Relaxed structures from a DFT study of an adlayer of N(CH3)2 on Al/Rh-terminated RhAl(110)

They can include metastable forms and reference structures, such as a clean host or a free molecule. Learned potentials proposed many of the starting structures, and made any amorphous part.

A slab (Al32C2H6NRh32), relaxed in rev-vdW-DF2 with the first 32 atoms held:
73
Lattice="10.3569 0 0 -3.4523 9.7646 0 0 0 25" pbc="T T F"
Rh 0.863 1.221 6
Al 3.452 1.221 6
Rh 6.042 1.221 6
Al 8.631 1.221 6
Al 0 3.662 6
Rh 2.589 3.662 6
Al 5.178 3.662 6
Rh 7.768 3.662 6
Rh -0.863 6.103 6
Al 1.726 6.103 6
Rh 4.315 6.103 6
Al 6.905 6.103 6
Al -1.726 8.544 6
Rh 0.863 8.544 6
Al 3.452 8.544 6
Rh 6.042 8.544 6
Al 0 0 8.114
Rh 2.589 0 8.114
Al 5.178 0 8.114
Rh 7.768 0 8.114
Rh -0.863 2.441 8.114
Al 1.726 2.441 8.114
Rh 4.315 2.441 8.114
Al 6.905 2.441 8.114
Al -1.726 4.882 8.114
Rh 0.863 4.882 8.114
Al 3.452 4.882 8.114
Rh 6.042 4.882 8.114
Rh -2.589 7.324 8.114
Al 0 7.324 8.114
Rh 2.589 7.324 8.114
Al 5.179 7.324 8.114
Rh 0.854 1.221 10.177
Al 3.451 1.218 10.225
Rh 6.05 1.221 10.173
Al 8.63 1.214 10.244
Al -0.008 3.648 10.236
Rh 2.595 3.658 10.179
Al 5.187 3.666 10.24
Rh 7.771 3.659 10.183
Rh -0.845 6.109 10.213
Rh 4.304 6.123 10.198
Al 6.911 6.104 10.244
Al -1.728 8.54 10.248
Rh 0.867 8.526 10.211
Rh 6.041 8.541 10.191
Al 1.727 6.108 10.256
Al 3.451 8.533 10.274
Rh 2.595 0.011 12.223
Rh 4.326 2.435 12.238
Rh 0.887 4.815 12.222
Rh 6.061 4.88 12.248
Al 5.195 0.019 12.316
Rh 7.771 0.004 12.259
Rh 9.485 2.419 12.254
Rh 2.603 7.219 12.342
Rh -2.58 7.314 12.258
Al 1.728 2.406 12.417
Al 6.909 2.447 12.445
Al 3.51 4.842 12.384
Al -1.72 4.875 12.408
Al -3.441 9.754 12.435
Al 5.18 7.319 12.452
Al -0.031 7.388 12.642
N 1.209 7.275 14.147
H 0.986 5.135 14.295
H 1.256 9.355 14.637
C 1.227 6.025 14.926
C 1.418 8.371 15.107
H 2.215 5.846 15.385
H 2.439 8.347 15.522
H 0.462 6.057 15.726
H 0.69 8.293 15.937

A slab (Al32C2H6NRh32), relaxed in rev-vdW-DF2 with the first 32 atoms held:
73
Lattice="10.3569 0 0 -3.4523 9.7646 0 0 0 25" pbc="T T F"
Rh 0.863 1.221 6
Al 3.452 1.221 6
Rh 6.042 1.221 6
Al 8.631 1.221 6
Al 0 3.662 6
Rh 2.589 3.662 6
Al 5.178 3.662 6
Rh 7.768 3.662 6
Rh -0.863 6.103 6
Al 1.726 6.103 6
Rh 4.315 6.103 6
Al 6.905 6.103 6
Al -1.726 8.544 6
Rh 0.863 8.544 6
Al 3.452 8.544 6
Rh 6.042 8.544 6
Al 0 0 8.114
Rh 2.589 0 8.114
Al 5.178 0 8.114
Rh 7.768 0 8.114
Rh -0.863 2.441 8.114
Al 1.726 2.441 8.114
Rh 4.315 2.441 8.114
Al 6.905 2.441 8.114
Al -1.726 4.882 8.114
Rh 0.863 4.882 8.114
Al 3.452 4.882 8.114
Rh 6.042 4.882 8.114
Rh -2.589 7.324 8.114
Al 0 7.324 8.114
Rh 2.589 7.324 8.114
Al 5.179 7.324 8.114
Rh 0.86 1.218 10.191
Al 3.446 1.217 10.244
Rh 6.037 1.222 10.183
Al 8.629 1.227 10.244
Al 5.168 3.649 10.236
Al -0.003 3.659 10.248
Rh 2.592 3.653 10.177
Rh 7.767 3.68 10.213
Rh -0.882 6.1 10.211
Al 1.724 6.101 10.226
Rh 4.31 6.107 10.178
Rh 6.064 8.54 10.198
Rh 0.86 8.552 10.174
Al 3.453 8.553 10.24
Al 6.91 6.106 10.257
Al -1.737 8.538 10.274
Rh 7.758 0.017 12.248
Rh 0.872 4.891 12.224
Rh 5.969 4.882 12.22
Rh 2.58 7.33 12.239
Rh 2.591 0.003 12.26
Rh 4.297 2.425 12.253
Rh 9.482 2.445 12.258
Al 0.012 7.345 12.317
Rh 7.665 7.301 12.344
Al 5.182 0.006 12.445
Al 1.712 2.448 12.435
Al 6.895 2.444 12.408
Al 3.418 4.872 12.416
Al 5.121 7.365 12.384
Al 6.899 9.763 12.453
Al -1.656 4.873 12.642
N 8.179 6.001 14.149
H 6.238 5.075 14.29
H -0.236 6.748 14.645
C 6.994 5.596 14.926
C -1.215 6.557 15.114
H 6.496 6.466 15.389
H -1.585 7.503 15.544
H 7.28 4.882 15.723
H -1.038 5.835 15.934

A slab (Al32C2H6NRh32), relaxed in rev-vdW-DF2 with the first 32 atoms held:
73
Lattice="10.3569 0 0 -3.4523 9.7646 0 0 0 25" pbc="T T F"
Rh 0.863 1.221 6
Al 3.452 1.221 6
Rh 6.042 1.221 6
Al 8.631 1.221 6
Al 0 3.662 6
Rh 2.589 3.662 6
Al 5.178 3.662 6
Rh 7.768 3.662 6
Rh -0.863 6.103 6
Al 1.726 6.103 6
Rh 4.315 6.103 6
Al 6.905 6.103 6
Al -1.726 8.544 6
Rh 0.863 8.544 6
Al 3.452 8.544 6
Rh 6.042 8.544 6
Al 0 0 8.114
Rh 2.589 0 8.114
Al 5.178 0 8.114
Rh 7.768 0 8.114
Rh -0.863 2.441 8.114
Al 1.726 2.441 8.114
Rh 4.315 2.441 8.114
Al 6.905 2.441 8.114
Al -1.726 4.882 8.114
Rh 0.863 4.882 8.114
Al 3.452 4.882 8.114
Rh 6.042 4.882 8.114
Rh -2.589 7.324 8.114
Al 0 7.324 8.114
Rh 2.589 7.324 8.114
Al 5.179 7.324 8.114
Rh 0.863 1.221 10.182
Al 3.451 1.218 10.231
Al 8.632 1.224 10.231
Al -0.009 3.67 10.245
Rh 2.574 3.673 10.164
Al 5.181 3.664 10.231
Rh 7.761 3.653 10.195
Rh -0.863 6.103 10.187
Al 1.716 6.109 10.245
Rh 4.315 6.103 10.182
Al 6.915 6.097 10.245
Al -1.717 8.536 10.245
Al 3.45 8.542 10.231
Rh 6.057 8.533 10.164
Rh 0.869 8.553 10.195
Rh 6.042 1.221 10.295
Rh 2.618 0.001 12.242
Rh 9.465 2.44 12.241
Rh 4.163 2.549 12.214
Rh 6.05 4.855 12.241
Rh 2.581 7.351 12.242
Rh 4.468 9.657 12.214
Rh 0.847 4.894 12.257
Rh -2.573 7.312 12.257
Al 1.65 2.456 12.418
Al 3.413 4.949 12.417
Al 5.218 7.257 12.418
Al -3.377 9.75 12.418
Al 5.219 0.057 12.544
Al 6.864 2.384 12.544
Al 8.629 4.879 12.469
Al 0.002 7.327 12.469
N 6.041 1.221 14.037
H 4.293 2.457 14.293
H 4.337 9.75 14.294
C 7.021 0.529 14.9
C 5.062 1.914 14.899
H 4.511 1.198 15.534
H 7.572 1.246 15.534
H 5.554 2.673 15.533
H 3.077 9.535 15.535

A slab (Al32C4H12N2Rh32), relaxed in rev-vdW-DF2 with the first 32 atoms held:
82
Lattice="10.3569 0 0 -3.4523 9.7646 0 0 0 25" pbc="T T F"
Rh 0.863 1.221 6
Al 3.452 1.221 6
Rh 6.042 1.221 6
Al 8.631 1.221 6
Al 0 3.662 6
Rh 2.589 3.662 6
Al 5.178 3.662 6
Rh 7.768 3.662 6
Rh -0.863 6.103 6
Al 1.726 6.103 6
Rh 4.315 6.103 6
Al 6.905 6.103 6
Al -1.726 8.544 6
Rh 0.863 8.544 6
Al 3.452 8.544 6
Rh 6.042 8.544 6
Al 0 0 8.114
Rh 2.589 0 8.114
Al 5.178 0 8.114
Rh 7.768 0 8.114
Rh -0.863 2.441 8.114
Al 1.726 2.441 8.114
Rh 4.315 2.441 8.114
Al 6.905 2.441 8.114
Al -1.726 4.882 8.114
Rh 0.863 4.882 8.114
Al 3.452 4.882 8.114
Rh 6.042 4.882 8.114
Rh -2.589 7.324 8.114
Al 0 7.324 8.114
Rh 2.589 7.324 8.114
Al 5.179 7.324 8.114
Rh 0.856 1.222 10.183
Rh 6.019 1.22 10.207
Al 8.629 1.225 10.223
Rh 2.613 3.649 10.188
Al -0.001 3.669 10.24
Rh 7.766 3.687 10.195
Rh -0.885 6.103 10.207
Al 1.725 6.107 10.222
Rh 4.309 6.104 10.183
Rh 6.066 8.531 10.187
Rh 0.861 8.569 10.195
Al 3.451 8.551 10.24
Al 3.451 1.219 10.255
Al 5.158 3.642 10.255
Al 6.903 6.101 10.254
Al -1.746 8.524 10.255
Rh 7.769 0.027 12.219
Rh 9.475 2.458 12.243
Rh 0.864 4.91 12.219
Rh 5.971 4.87 12.227
Rh 2.571 7.34 12.243
Rh -0.934 9.753 12.227
Rh 4.193 2.41 12.341
Al 6.916 2.466 12.301
Al 0.011 7.348 12.302
Rh 7.645 7.292 12.341
Al 1.657 2.485 12.38
Al 3.414 4.877 12.433
Al 5.109 7.367 12.38
Al 6.866 9.759 12.432
Al 5.253 0.004 12.645
Al -1.651 4.887 12.646
N 4.718 1.125 14.157
N 8.168 6.007 14.158
H 2.793 0.166 14.299
H 6.251 5.035 14.299
H 6.646 1.903 14.642
H -0.26 6.785 14.646
C 3.542 0.7 14.934
C 6.992 5.58 14.933
C 5.672 1.696 15.117
C -1.237 6.584 15.117
H 3.025 1.56 15.396
H 6.467 6.44 15.386
H -1.624 7.527 15.542
H 5.285 2.635 15.551
H 7.294 4.882 15.739
H 0.389 9.757 15.733
H 5.866 0.979 15.938
H -1.049 5.873 15.945

A slab (Al32C4H12N2Rh32), relaxed in rev-vdW-DF2 with the first 32 atoms held:
82
Lattice="10.3569 0 0 -3.4523 9.7646 0 0 0 25" pbc="T T F"
Rh 0.863 1.221 6
Al 3.452 1.221 6
Rh 6.042 1.221 6
Al 8.631 1.221 6
Al 0 3.662 6
Rh 2.589 3.662 6
Al 5.178 3.662 6
Rh 7.768 3.662 6
Rh -0.863 6.103 6
Al 1.726 6.103 6
Rh 4.315 6.103 6
Al 6.905 6.103 6
Al -1.726 8.544 6
Rh 0.863 8.544 6
Al 3.452 8.544 6
Rh 6.042 8.544 6
Al 0 0 8.114
Rh 2.589 0 8.114
Al 5.178 0 8.114
Rh 7.768 0 8.114
Rh -0.863 2.441 8.114
Al 1.726 2.441 8.114
Rh 4.315 2.441 8.114
Al 6.905 2.441 8.114
Al -1.726 4.882 8.114
Rh 0.863 4.882 8.114
Al 3.452 4.882 8.114
Rh 6.042 4.882 8.114
Rh -2.589 7.324 8.114
Al 0 7.324 8.114
Rh 2.589 7.324 8.114
Al 5.179 7.324 8.114
Rh 0.876 1.233 10.202
Rh 6.027 1.223 10.224
Al 8.646 1.234 10.23
Rh 2.598 3.643 10.215
Al 0.003 3.66 10.242
Rh 7.77 3.657 10.187
Rh -0.871 6.095 10.16
Al 1.736 6.106 10.246
Rh 4.304 6.107 10.181
Al 6.904 6.09 10.234
Al -1.731 8.536 10.217
Rh 0.891 8.54 10.205
Al 3.454 8.548 10.247
Rh 6.05 8.54 10.175
Al 3.456 1.224 10.261
Al 5.179 3.642 10.27
Rh 7.839 0.008 12.209
Rh 0.863 4.889 12.222
Rh 7.768 7.297 12.241
Rh -0.853 9.696 12.2
Rh 4.336 2.335 12.348
Rh -0.84 2.448 12.258
Al 3.476 4.896 12.317
Rh 6.055 4.876 12.252
Al -0.022 7.274 12.29
Rh 2.71 7.327 12.32
Al 0.035 0.002 12.399
Al 6.91 2.436 12.422
Al -1.72 4.868 12.449
Al 5.243 7.298 12.388
Al 1.705 2.493 12.641
Al 1.72 9.705 12.6
N 2.168 8.575 14.148
N 2.929 2.426 14.163
H 2.726 0.3 14.342
H 4.075 9.551 14.33
H 2.95 4.515 14.611
H 0.254 7.739 14.611
C 3.338 8.985 14.945
C 2.948 1.195 14.967
C 3.117 3.541 15.101
C 1.233 7.934 15.08
H 3.936 1.04 15.437
H 1.632 6.972 15.446
H 3.863 8.114 15.377
H 4.136 3.536 15.527
H 2.179 1.238 15.764
H 3.027 9.657 15.771
H 2.382 3.473 15.927
H 1.047 8.588 15.955

A slab (Al32C4H12N2Rh32), relaxed in rev-vdW-DF2 with the first 32 atoms held:
82
Lattice="10.3569 0 0 -3.4523 9.7646 0 0 0 25" pbc="T T F"
Rh 0.863 1.221 6
Al 3.452 1.221 6
Rh 6.042 1.221 6
Al 8.631 1.221 6
Al 0 3.662 6
Rh 2.589 3.662 6
Al 5.178 3.662 6
Rh 7.768 3.662 6
Rh -0.863 6.103 6
Al 1.726 6.103 6
Rh 4.315 6.103 6
Al 6.905 6.103 6
Al -1.726 8.544 6
Rh 0.863 8.544 6
Al 3.452 8.544 6
Rh 6.042 8.544 6
Al 0 0 8.114
Rh 2.589 0 8.114
Al 5.178 0 8.114
Rh 7.768 0 8.114
Rh -0.863 2.441 8.114
Al 1.726 2.441 8.114
Rh 4.315 2.441 8.114
Al 6.905 2.441 8.114
Al -1.726 4.882 8.114
Rh 0.863 4.882 8.114
Al 3.452 4.882 8.114
Rh 6.042 4.882 8.114
Rh -2.589 7.324 8.114
Al 0 7.324 8.114
Rh 2.589 7.324 8.114
Al 5.179 7.324 8.114
Rh 0.877 1.225 10.218
Rh 6.026 1.241 10.194
Al 8.636 1.228 10.242
Rh 2.595 3.636 10.2
Rh 7.768 3.676 10.218
Rh -0.889 6.1 10.2
Al 1.723 6.099 10.206
Rh 4.32 6.107 10.165
Rh 0.866 8.55 10.165
Rh 6.066 8.536 10.194
Al 3.461 8.557 10.231
Al 3.445 1.223 10.254
Al 5.165 3.637 10.253
Al -0.004 3.655 10.251
Al 6.909 6.097 10.254
Al -1.745 8.523 10.253
Rh 7.776 0.012 12.242
Rh 0.876 4.901 12.202
Rh 5.967 4.872 12.224
Rh 2.592 7.328 12.223
Rh -0.848 9.691 12.224
Rh 4.317 2.326 12.338
Rh 9.492 2.438 12.266
Al 3.433 4.902 12.3
Al 0.025 7.312 12.3
Rh 7.659 7.286 12.338
Al 6.9 2.434 12.427
Al 5.129 7.364 12.389
Al 1.781 9.732 12.389
Al 6.899 9.757 12.427
Al 1.684 2.512 12.634
Al -1.645 4.865 12.634
N 2.923 2.381 14.149
N 8.177 5.99 14.148
H 2.682 0.245 14.291
H 6.242 5.051 14.292
H 2.988 4.46 14.638
H -0.243 6.748 14.637
C 2.924 1.132 14.926
C 6.998 5.575 14.926
C 3.132 3.473 15.11
C -1.221 6.553 15.108
H 3.909 0.943 15.391
H 6.493 6.44 15.391
H 4.148 3.435 15.541
H -1.597 7.498 15.539
H 2.154 1.168 15.723
H 7.291 4.861 15.722
H 2.395 3.406 15.934
H -1.038 5.836 15.933

A slab (Al32C4H12N2Rh32), relaxed in rev-vdW-DF2 with the first 32 atoms held:
82
Lattice="10.3569 0 0 -3.4523 9.7646 0 0 0 25" pbc="T T F"
Rh 0.863 1.221 6
Al 3.452 1.221 6
Rh 6.042 1.221 6
Al 8.631 1.221 6
Al 0 3.662 6
Rh 2.589 3.662 6
Al 5.178 3.662 6
Rh 7.768 3.662 6
Rh -0.863 6.103 6
Al 1.726 6.103 6
Rh 4.315 6.103 6
Al 6.905 6.103 6
Al -1.726 8.544 6
Rh 0.863 8.544 6
Al 3.452 8.544 6
Rh 6.042 8.544 6
Al 0 0 8.114
Rh 2.589 0 8.114
Al 5.178 0 8.114
Rh 7.768 0 8.114
Rh -0.863 2.441 8.114
Al 1.726 2.441 8.114
Rh 4.315 2.441 8.114
Al 6.905 2.441 8.114
Al -1.726 4.882 8.114
Rh 0.863 4.882 8.114
Al 3.452 4.882 8.114
Rh 6.042 4.882 8.114
Rh -2.589 7.324 8.114
Al 0 7.324 8.114
Rh 2.589 7.324 8.114
Al 5.179 7.324 8.114
Rh 0.877 1.217 10.165
Al 3.46 1.218 10.234
Rh 6.034 1.219 10.171
Al 8.62 1.206 10.211
Al 0.006 3.673 10.247
Rh 2.582 3.681 10.194
Al 5.179 3.651 10.235
Rh 7.79 3.665 10.204
Rh -0.872 6.103 10.223
Rh 4.335 6.104 10.22
Rh 0.87 8.54 10.176
Al 3.449 8.535 10.242
Rh 6.037 8.528 10.197
Al 1.729 6.092 10.268
Al 6.904 6.106 10.256
Al -1.731 8.529 10.253
Rh 2.606 -0.001 12.244
Rh -0.837 2.373 12.2
Rh 4.323 2.415 12.249
Rh 6.088 4.807 12.23
Rh 4.311 9.757 12.221
Rh 0.898 4.77 12.335
Rh 7.77 7.241 12.31
Al 0.01 7.345 12.323
Rh 2.598 7.319 12.259
Al -3.43 9.746 12.299
Al 1.786 2.4 12.388
Al 6.908 2.396 12.385
Al 3.468 4.87 12.412
Al 1.742 9.762 12.447
Al -1.67 4.9 12.594
Al 5.152 7.385 12.636
N -0.497 4.8 14.164
N 6.356 7.265 14.163
H -0.747 2.669 14.303
H 6.095 5.131 14.303
H 6.42 9.342 14.642
H -0.438 6.874 14.664
C -0.472 3.547 14.934
C 6.334 6.017 14.94
C -0.232 5.889 15.115
C 6.564 8.359 15.12
H 0.526 3.349 15.364
H 7.304 5.82 15.429
H 0.816 5.876 15.458
H -2.776 8.327 15.549
H 5.549 6.06 15.721
H -1.211 3.586 15.76
H 5.827 8.295 15.944
H -0.89 5.794 16.002

A slab (Al32C6H18N3Rh32), relaxed in rev-vdW-DF2 with the first 32 atoms held:
91
Lattice="10.3569 0 0 -3.4523 9.7646 0 0 0 25" pbc="T T F"
Rh 0.863 1.221 6
Al 3.452 1.221 6
Rh 6.042 1.221 6
Al 8.631 1.221 6
Al 0 3.662 6
Rh 2.589 3.662 6
Al 5.178 3.662 6
Rh 7.768 3.662 6
Rh -0.863 6.103 6
Al 1.726 6.103 6
Rh 4.315 6.103 6
Al 6.905 6.103 6
Al -1.726 8.544 6
Rh 0.863 8.544 6
Al 3.452 8.544 6
Rh 6.042 8.544 6
Al 0 0 8.114
Rh 2.589 0 8.114
Al 5.178 0 8.114
Rh 7.768 0 8.114
Rh -0.863 2.441 8.114
Al 1.726 2.441 8.114
Rh 4.315 2.441 8.114
Al 6.905 2.441 8.114
Al -1.726 4.882 8.114
Rh 0.863 4.882 8.114
Al 3.452 4.882 8.114
Rh 6.042 4.882 8.114
Rh -2.589 7.324 8.114
Al 0 7.324 8.114
Rh 2.589 7.324 8.114
Al 5.179 7.324 8.114
Rh 0.843 1.229 10.168
Al 3.469 1.226 10.242
Rh 6.044 1.234 10.202
Al 8.626 1.213 10.242
Al -0.007 3.643 10.233
Rh 7.783 3.636 10.203
Rh 2.617 3.656 10.21
Rh -0.843 6.118 10.181
Rh 4.293 6.105 10.213
Al 6.915 6.113 10.213
Al -1.718 8.546 10.232
Rh 0.873 8.523 10.211
Al 3.441 8.51 10.249
Rh 6.045 8.537 10.179
Al 5.182 3.663 10.251
Al 1.729 6.101 10.258
Rh 2.602 0.003 12.216
Rh 0.862 4.815 12.202
Rh 6.114 4.902 12.19
Rh -2.558 7.327 12.245
Rh 4.324 9.695 12.213
Al 5.198 0.016 12.303
Rh 9.524 2.307 12.319
Al 1.714 2.389 12.291
Rh 4.44 2.441 12.325
Al -1.687 4.924 12.287
Rh 2.606 7.2 12.347
Al 5.188 7.288 12.412
Al -3.402 9.702 12.385
Al 6.965 2.483 12.588
Al 3.452 4.816 12.597
Al -0.019 7.386 12.648
N 8.159 2.408 14.152
N 3.864 3.696 14.163
N 1.206 7.296 14.169
H 7.822 0.291 14.313
H 0.957 5.175 14.332
H 5.761 4.66 14.373
H 1.947 2.848 14.594
H 8.345 4.484 14.624
H 1.283 9.382 14.62
C 8.129 1.164 14.938
C 5.016 4.103 14.982
C 1.192 6.062 14.966
C 2.918 3.048 15.078
C 8.468 3.492 15.091
C 1.411 8.402 15.111
H 9.119 0.929 15.37
H 3.315 2.085 15.447
H 5.522 3.224 15.423
H 2.172 5.881 15.444
H -0.852 3.413 15.464
H 2.422 8.363 15.557
H 7.392 1.243 15.764
H 4.692 4.771 15.807
H 0.417 6.118 15.758
H 0.662 8.357 15.927
H 7.785 3.459 15.963
H 2.714 3.697 15.953

A slab (Al32C6H18N3Rh32), relaxed in rev-vdW-DF2 with the first 32 atoms held:
91
Lattice="10.3569 0 0 -3.4523 9.7646 0 0 0 25" pbc="T T F"
Rh 0.863 1.221 6
Al 3.452 1.221 6
Rh 6.042 1.221 6
Al 8.631 1.221 6
Al 0 3.662 6
Rh 2.589 3.662 6
Al 5.178 3.662 6
Rh 7.768 3.662 6
Rh -0.863 6.103 6
Al 1.726 6.103 6
Rh 4.315 6.103 6
Al 6.905 6.103 6
Al -1.726 8.544 6
Rh 0.863 8.544 6
Al 3.452 8.544 6
Rh 6.042 8.544 6
Al 0 0 8.114
Rh 2.589 0 8.114
Al 5.178 0 8.114
Rh 7.768 0 8.114
Rh -0.863 2.441 8.114
Al 1.726 2.441 8.114
Rh 4.315 2.441 8.114
Al 6.905 2.441 8.114
Al -1.726 4.882 8.114
Rh 0.863 4.882 8.114
Al 3.452 4.882 8.114
Rh 6.042 4.882 8.114
Rh -2.589 7.324 8.114
Al 0 7.324 8.114
Rh 2.589 7.324 8.114
Al 5.179 7.324 8.114
Rh 0.86 1.196 10.19
Al 3.447 1.214 10.202
Rh 6.045 1.249 10.183
Al 8.632 1.218 10.243
Al -0.01 3.642 10.208
Rh 2.591 3.656 10.164
Al 5.197 3.669 10.239
Rh 7.756 3.662 10.211
Rh -0.871 6.125 10.208
Al 1.723 6.11 10.238
Rh 4.328 6.108 10.193
Rh 0.874 8.522 10.202
Al 3.452 8.541 10.244
Rh 6.056 8.542 10.22
Al 6.915 6.105 10.3
Al -1.735 8.537 10.255
Rh 7.748 0.009 12.23
Rh -0.854 2.433 12.23
Rh 4.264 2.448 12.205
Rh 0.87 4.823 12.19
Rh -0.805 9.759 12.2
Al 5.212 0.035 12.27
Al -1.702 4.903 12.323
Al 3.437 4.868 12.318
Rh 5.957 4.854 12.34
Rh 2.616 7.231 12.32
Al 5.168 7.297 12.335
Al 1.694 2.4 12.372
Rh -2.485 7.343 12.353
Al 10.284 0.019 12.619
Al 6.999 2.436 12.642
Al 0.054 7.346 12.608
N 6.449 3.529 14.168
N 1.26 7.323 14.167
N -3.036 8.688 14.161
H 4.515 2.586 14.274
H -1.097 9.594 14.304
H 0.994 5.207 14.37
H 5.365 7.972 14.634
H 1.396 9.411 14.598
H 8.383 4.266 14.682
C 5.258 3.111 14.923
C -1.866 9.104 14.946
C 1.281 6.093 14.976
C 7.405 4.062 15.146
C 6.332 8.185 15.12
C 1.548 8.431 15.083
H 4.741 3.974 15.38
H 2.286 5.9 15.397
H -1.386 8.239 15.44
H 2.592 8.392 15.444
H 7.03 4.995 15.602
H 6.687 7.262 15.612
H 1.295 0.075 15.725
H 5.537 2.4 15.728
H 0.558 6.17 15.816
H 6.133 8.946 15.901
H 7.582 3.321 15.951
H 0.873 8.396 15.962

A slab (Al32C6H18N3Rh32), relaxed in rev-vdW-DF2 with the first 32 atoms held:
91
Lattice="10.3569 0 0 -3.4523 9.7646 0 0 0 25" pbc="T T F"
Rh 0.863 1.221 6
Al 3.452 1.221 6
Rh 6.042 1.221 6
Al 8.631 1.221 6
Al 0 3.662 6
Rh 2.589 3.662 6
Al 5.178 3.662 6
Rh 7.768 3.662 6
Rh -0.863 6.103 6
Al 1.726 6.103 6
Rh 4.315 6.103 6
Al 6.905 6.103 6
Al -1.726 8.544 6
Rh 0.863 8.544 6
Al 3.452 8.544 6
Rh 6.042 8.544 6
Al 0 0 8.114
Rh 2.589 0 8.114
Al 5.178 0 8.114
Rh 7.768 0 8.114
Rh -0.863 2.441 8.114
Al 1.726 2.441 8.114
Rh 4.315 2.441 8.114
Al 6.905 2.441 8.114
Al -1.726 4.882 8.114
Rh 0.863 4.882 8.114
Al 3.452 4.882 8.114
Rh 6.042 4.882 8.114
Rh -2.589 7.324 8.114
Al 0 7.324 8.114
Rh 2.589 7.324 8.114
Al 5.179 7.324 8.114
Rh 0.891 1.228 10.199
Al 3.451 1.211 10.246
Rh 6.023 1.239 10.18
Al 8.644 1.227 10.215
Rh 2.572 3.647 10.216
Al 5.167 3.627 10.244
Rh 7.774 3.649 10.17
Rh -0.866 6.122 10.214
Al 1.725 6.099 10.229
Rh 4.344 6.106 10.187
Al 6.904 6.102 10.231
Rh 0.868 8.518 10.207
Rh 6.045 8.532 10.197
Al 3.469 8.559 10.223
Al 0.02 3.671 10.272
Al -1.739 8.518 10.258
Rh 7.808 0.04 12.214
Rh 6.062 4.802 12.211
Rh 2.688 7.313 12.209
Rh -0.835 9.681 12.232
Al 0.031 0.016 12.304
Rh 4.328 2.296 12.334
Rh -0.844 2.426 12.252
Al -1.681 4.815 12.286
Rh 0.987 4.931 12.314
Al 3.521 4.853 12.261
Rh 7.744 7.193 12.312
Al 1.804 9.717 12.334
Al 6.908 2.403 12.447
Al -0.092 7.281 12.605
Al 5.186 7.427 12.603
Al 1.705 2.518 12.653
N 2.955 2.329 14.156
N 0.499 6.269 14.163
N 6.323 7.244 14.171
H 2.607 0.205 14.287
H 6.002 5.117 14.286
H 2.385 7.307 14.276
H 3.168 4.386 14.631
H -1.344 5.331 14.646
H 6.49 9.312 14.667
C 2.913 1.075 14.922
C 6.205 5.999 14.941
C 1.628 6.81 14.93
C 3.233 3.399 15.116
C -0.413 5.658 15.131
C 6.57 8.319 15.138
H 3.897 0.832 15.364
H 7.122 5.778 15.514
H 2.151 6.026 15.505
H 4.243 3.295 15.55
H 0.045 4.772 15.608
H 1.276 7.582 15.646
H -2.782 8.224 15.59
H 2.163 1.144 15.737
H 5.361 6.066 15.658
H 2.492 3.385 15.941
H -0.685 6.384 15.925
H 5.817 8.289 15.951

A slab (Al32C6H18N3Rh32), relaxed in rev-vdW-DF2 with the first 32 atoms held:
91
Lattice="10.3569 0 0 -3.4523 9.7646 0 0 0 25" pbc="T T F"
Rh 0.863 1.221 6
Al 3.452 1.221 6
Rh 6.042 1.221 6
Al 8.631 1.221 6
Al 0 3.662 6
Rh 2.589 3.662 6
Al 5.178 3.662 6
Rh 7.768 3.662 6
Rh -0.863 6.103 6
Al 1.726 6.103 6
Rh 4.315 6.103 6
Al 6.905 6.103 6
Al -1.726 8.544 6
Rh 0.863 8.544 6
Al 3.452 8.544 6
Rh 6.042 8.544 6
Al 0 0 8.114
Rh 2.589 0 8.114
Al 5.178 0 8.114
Rh 7.768 0 8.114
Rh -0.863 2.441 8.114
Al 1.726 2.441 8.114
Rh 4.315 2.441 8.114
Al 6.905 2.441 8.114
Al -1.726 4.882 8.114
Rh 0.863 4.882 8.114
Al 3.452 4.882 8.114
Rh 6.042 4.882 8.114
Rh -2.589 7.324 8.114
Al 0 7.324 8.114
Rh 2.589 7.324 8.114
Al 5.179 7.324 8.114
Rh 0.893 1.225 10.188
Al 3.457 1.225 10.242
Rh 6.023 1.238 10.18
Al 8.629 1.211 10.212
Al 0.006 3.671 10.245
Rh 2.586 3.661 10.218
Rh 7.791 3.662 10.211
Rh -0.881 6.104 10.209
Al 1.726 6.089 10.249
Rh 4.34 6.104 10.199
Al -1.742 8.516 10.233
Rh 0.874 8.538 10.168
Al 3.457 8.54 10.231
Rh 6.038 8.527 10.189
Al 5.175 3.639 10.254
Al 6.901 6.099 10.253
Rh -0.812 2.369 12.209
Rh 6.071 4.806 12.233
Rh 2.615 7.319 12.244
Rh -0.844 9.694 12.205
Rh 4.329 9.756 12.216
Rh 4.348 2.308 12.331
Rh 0.886 4.798 12.3
Al 3.472 4.905 12.306
Rh 7.762 7.229 12.304
Al 0.02 7.306 12.304
Al -3.435 9.741 12.281
Al 6.922 2.394 12.39
Al 1.794 9.715 12.383
Al 1.79 2.462 12.586
Al -1.675 4.897 12.585
Al 5.158 7.394 12.652
N 2.952 2.346 14.166
N -0.541 4.799 14.177
N 6.368 7.254 14.174
H 2.65 0.221 14.296
H -0.813 2.673 14.314
H 6.051 5.13 14.302
H 3.066 4.415 14.665
H -0.474 6.872 14.66
H 6.48 9.327 14.652
C 2.949 1.09 14.932
C -0.544 3.551 14.949
C 6.319 6.005 14.945
C 3.24 3.424 15.118
C -0.271 5.889 15.119
C 6.6 8.341 15.131
H 3.944 0.864 15.357
H 0.439 3.343 15.407
H 7.285 5.775 15.427
H 4.286 3.379 15.47
H 0.778 5.878 15.463
H -2.742 8.283 15.566
H 5.54 6.067 15.733
H 2.214 1.145 15.762
H 9.055 3.596 15.759
H 2.577 3.349 16.004
H -0.927 5.804 16.01
H 5.861 8.294 15.957
